Relaxed structures: amorphous Ta50Bi38Ti12 oxide

A learned potential made each cell by melting and quenching, and DFT then relaxed it at 0 K.

A cell of the glass, with its volume free (Bi13O70Ta17Ti4), relaxed in r2SCAN+rVV10:
104
Lattice="11.4683 0 0 0 11.4683 0 0 0 11.4683" pbc="T T T"
O 6.551 4.36 0.205
Ti 9.296 8.722 0.245
O 7.318 9.108 0.198
Ta 5.687 2.599 0.427
O 7.098 1.504 0.64
O 11.016 8.011 0.744
O 3.974 1.671 0.844
Bi 9.139 3.153 1.149
O 5.201 10.239 1.25
O 10.971 4.333 1.325
O 4.42 7.322 1.293
O 8.28 6.497 1.408
O 2.731 4.079 1.53
Bi 3.082 10.891 1.489
O 2.188 8.825 1.74
Bi 7.313 10.651 1.83
O 1.634 6.312 1.956
O 9.185 9.259 1.97
O 0.661 11.184 1.987
O 5.352 3.147 2.332
Ta 1.012 4.514 2.347
O 9.938 1.78 2.527
Ta 3.53 2.648 2.5
Ta 3.218 7.337 2.649
O 1.222 2.499 2.696
Bi 11.32 9.004 2.685
Ta 11.459 1 3.143
O 8.534 4.32 3.119
O 3.258 0.932 3.326
Ta 8.618 6.103 3.392
O 10.387 6.991 3.496
O 6.966 6.806 3.835
O 3.794 5.886 3.879
O 7.379 9.748 3.866
O 10.212 10.968 3.872
O 3.962 8.631 3.974
O 0.835 4.831 4.176
O 1.643 7.763 4.234
O 7.642 0.865 4.395
O 3.584 3.274 4.407
O 2.035 10.656 4.846
O 0.404 1.25 5.027
Bi 6.148 8.373 5.027
Ta 8.713 10.82 5.024
Bi 0.153 6.533 5.286
Bi 6.392 2.192 5.372
O 9.037 5.839 5.373
Ta 2.635 9.091 5.442
O 4.932 0.497 5.522
Bi 2.899 1.243 5.537
Ta 3.904 4.889 5.486
O 10.282 3.435 5.767
O 9.268 9.226 5.968
O 5.484 5.596 6.198
O 9.488 0.556 6.312
O 2.558 5.86 6.407
Ta 10.839 1.886 6.544
O 4.169 9.576 6.546
O 7.054 10.411 6.485
O 1.19 8.51 6.584
Ti 9.106 4.64 6.686
O 7.862 3.314 6.795
O 3.917 3.392 6.91
O 6.954 7.728 7.12
Ta 5.372 10.987 7.347
O 6.337 1.338 7.433
O 1.074 2.263 7.417
O 10.602 4.867 7.909
Bi 8.404 9.27 7.913
O 3.873 0.604 8.019
O 1.783 10.573 8.002
O 8.193 5.684 8.129
Ta 6.249 6.177 8.059
Ti 2.899 6.295 8.218
O 4.504 7.059 8.325
O 10.463 7.75 8.27
O 10.193 2.002 8.44
Ta 0.506 9.139 8.371
O 10.573 10.46 8.381
O 5.726 4.39 8.555
Ti 4.123 3.326 8.734
Bi 7.534 2.389 8.833
O 1.726 7.443 8.821
O 5.783 10.141 8.96
O 8.288 0.35 9.226
O 2.993 4.746 9.175
Ta 2.484 0.283 9.328
Ta 10.056 6.127 9.251
Bi 0.602 2.985 9.398
O 2.732 2.235 9.606
Ta 10.051 0.354 9.868
O 0.654 0.789 9.861
O 5.34 2.406 10.016
O 6.418 6.742 10
O 0.79 9.289 10.204
O 0.053 5.941 10.326
O 8.908 7.338 10.398
O 8.975 4.803 10.481
O 3.268 10.738 10.658
Bi 5.307 8.934 10.911
O 9.754 10.316 10.997
O 10.022 1.786 11.089
Ta 7.632 5.878 11.228
Bi 1.398 7.474 11.247
